Relaxed surfaces of SrBaLi2H6 (P4/mmm)

Miller indices refer to the conventional cell with roughly a = 3.9 Å, c = 7.8 Å. A slab's termination, or an adsorbate's site, needn't be the most stable one. Unless it was free, the lattice is the bulk crystal's, which may come from another functional.

A (110) slab (4 Ba, 24 H, 8 Li and 4 Sr atoms), relaxed in r2SCAN:
40
Lattice="5.5096 0 0 0 7.8178 0 0 0 26.8192" pbc="T T F"
H 1.835 1.79 8.168
H 3.674 6.027 8.168
Li 0.251 1.849 9.242
Ba 2.755 3.909 9.217
Li 5.259 5.969 9.242
H 0 3.909 9.251
H 0 0 9.428
Sr 2.755 0 9.448
H 4.089 1.91 10.525
H 1.42 5.908 10.525
H 1.327 1.872 10.77
H 4.183 5.945 10.77
Sr 0 0 12.032
H 2.755 0 12.02
Li 2.749 1.897 12.046
Ba 0 3.909 11.998
H 2.755 3.909 12.002
Li 2.761 5.921 12.046
H 4.178 1.865 13.349
H 1.332 5.953 13.349
H 1.423 1.865 13.47
H 4.086 5.953 13.47
H 0 0 14.799
Sr 2.755 0 14.787
Li 5.504 1.897 14.773
H 0 3.909 14.818
Ba 2.755 3.909 14.821
Li 0.006 5.921 14.773
H 4.081 1.872 16.049
H 1.428 5.945 16.049
H 1.335 1.91 16.295
H 4.175 5.908 16.295
Sr 0 0 17.371
H 2.755 0 17.392
Li 3.005 1.849 17.577
Ba 0 3.909 17.602
H 2.755 3.909 17.568
Li 2.504 5.969 17.577
H 4.59 1.79 18.651
H 0.92 6.027 18.651

A (110) slab (4 Ba, 24 H, 8 Li and 4 Sr atoms), relaxed in r2SCAN with the first 20 atoms held:
40
Lattice="5.5096 0 0 0 7.8178 0 0 0 25.4418" pbc="T T F"
H 1.377 1.865 10.655
H 4.132 1.865 10.655
H 1.377 5.953 10.655
H 4.132 5.953 10.655
Sr 0 0 12.032
H 2.755 0 12.032
Li 2.755 1.86 12.032
Ba 0 3.909 12.032
H 2.755 3.909 12.032
Li 2.755 5.958 12.032
H 1.377 1.865 13.41
H 4.132 1.865 13.41
H 1.377 5.953 13.41
H 4.132 5.953 13.41
H 0 0 14.787
Sr 2.755 0 14.787
Li 0 1.86 14.787
H 0 3.909 14.787
Ba 2.755 3.909 14.787
Li 0 5.958 14.787
H 2.331 1.705 7.706
H 3.179 1.705 7.706
H 2.331 6.113 7.706
H 3.179 6.113 7.706
Ba 2.755 3.909 9.201
Li 0 1.857 9.34
Li 0 5.961 9.34
H 0 3.909 9.414
Sr 2.755 0 9.504
H 0 0 9.575
H 1.359 1.914 16.224
H 4.151 1.914 16.224
H 1.359 5.903 16.224
H 4.151 5.903 16.224
H 2.755 0 17.215
Sr 0 0 17.428
Li 2.755 1.82 17.44
Li 2.755 5.998 17.44
H 2.755 3.909 17.581
Ba 0 3.909 17.682

A (110) slab (4 Ba, 24 H, 8 Li and 4 Sr atoms), relaxed in r2SCAN with the first 20 atoms held:
40
Lattice="5.5096 0 0 0 7.8178 0 0 0 25.4418" pbc="T T F"
H 1.377 1.865 10.655
H 4.132 1.865 10.655
H 1.377 5.953 10.655
H 4.132 5.953 10.655
Sr 0 0 12.032
H 2.755 0 12.032
Li 2.755 1.86 12.032
Ba 0 3.909 12.032
H 2.755 3.909 12.032
Li 2.755 5.958 12.032
H 1.377 1.865 13.41
H 4.132 1.865 13.41
H 1.377 5.953 13.41
H 4.132 5.953 13.41
H 0 0 14.787
Sr 2.755 0 14.787
Li 0 1.86 14.787
H 0 3.909 14.787
Ba 2.755 3.909 14.787
Li 0 5.958 14.787
H 2.326 1.677 7.73
H 3.183 1.677 7.73
H 2.326 6.141 7.73
H 3.183 6.141 7.73
Ba 2.755 3.909 9.104
Li 0 1.852 9.344
H 0 3.909 9.348
Li 0 5.966 9.344
Sr 2.755 0 9.518
H 0 0 9.561
H 1.352 1.908 16.233
H 4.157 1.908 16.233
H 1.352 5.91 16.233
H 4.157 5.91 16.233
H 2.755 0 17.242
Sr 0 0 17.402
Li 2.755 1.83 17.449
Li 2.755 5.988 17.449
H 2.755 3.909 17.58
Ba 0 3.909 17.69

A (102) slab (4 Ba, 24 H, 8 Li and 4 Sr atoms), relaxed in r2SCAN with the first 16 atoms held:
40
Lattice="3.8959 0 0 0 11.0376 0 0 0 26.9005" pbc="T T F"
Ba 0 0.018 12.039
Sr 0 5.537 12.039
H 0 8.233 11.976
Li 1.948 8.23 11.972
H 0 2.841 12.102
Li 1.948 2.845 12.106
H 1.948 4.162 13.419
H 1.948 6.858 13.356
H 1.948 9.681 13.419
H 1.948 1.466 13.482
H 0 5.483 14.735
Li 1.948 5.479 14.732
Sr 0 2.787 14.798
Ba 0 8.306 14.798
H 0 0.091 14.861
Li 1.948 0.095 14.865
H 1.948 3.909 8.127
H 1.948 8.932 8.209
Li 1.948 10.639 9.141
H 0 10.959 9.205
Ba 0 2.831 9.278
Li 1.948 5.403 9.305
H 0 5.626 9.426
Sr 0 8.245 9.411
H 1.948 1.367 10.61
H 1.948 6.898 10.61
H 1.948 4.197 10.746
H 1.948 9.602 10.685
H 1.948 1.423 16.085
H 1.948 4.073 16.178
H 1.948 6.892 16.171
H 1.948 9.728 16.268
Sr 0 0.059 17.428
Li 1.948 2.464 17.535
H 0 2.717 17.48
Ba 0 5.552 17.57
H 0 8.435 17.572
Li 1.948 8.153 17.689
H 1.948 0.808 18.587
H 1.948 6.583 18.765

A (001) slab (4 Ba, 24 H, 8 Li and 4 Sr atoms), relaxed in r2SCAN with the first 14 atoms held:
40
Lattice="3.8959 0 0 0 7.7917 0 0 0 31.441" pbc="T T F"
Ba 0 0 13.674
H 1.948 1.948 13.674
Ba 0 3.896 13.674
H 1.948 5.844 13.674
H 1.948 0 15.718
H 0 1.948 15.718
Li 1.948 1.948 15.723
H 1.948 3.896 15.718
H 0 5.844 15.718
Li 1.948 5.844 15.723
Sr 0 0 17.583
H 1.948 1.948 17.583
Sr 0 3.896 17.583
H 1.948 5.844 17.583
Li 1.948 2.025 7.867
H 0 1.583 7.981
H 1.948 3.761 8.206
Sr 0 3.826 9.612
H 1.948 6.154 9.624
H 1.948 1.693 9.756
Sr 0 0.037 9.939
H 0 1.947 11.623
Li 1.948 1.969 11.63
H 1.948 3.889 11.56
H 0 5.833 11.608
Li 1.948 5.824 11.568
H 1.948 0.005 11.717
H 0 1.956 19.437
H 1.948 7.784 19.426
Li 1.948 1.904 19.458
H 1.948 3.913 19.465
H 0 5.82 19.484
Li 1.948 5.889 19.453
Ba 0 3.915 21.366
H 1.948 2.062 21.479
H 1.948 5.763 21.523
Ba 0 7.786 21.645
H 1.948 7.771 23.308
H 0 5.519 23.474
Li 1.948 6.038 23.631
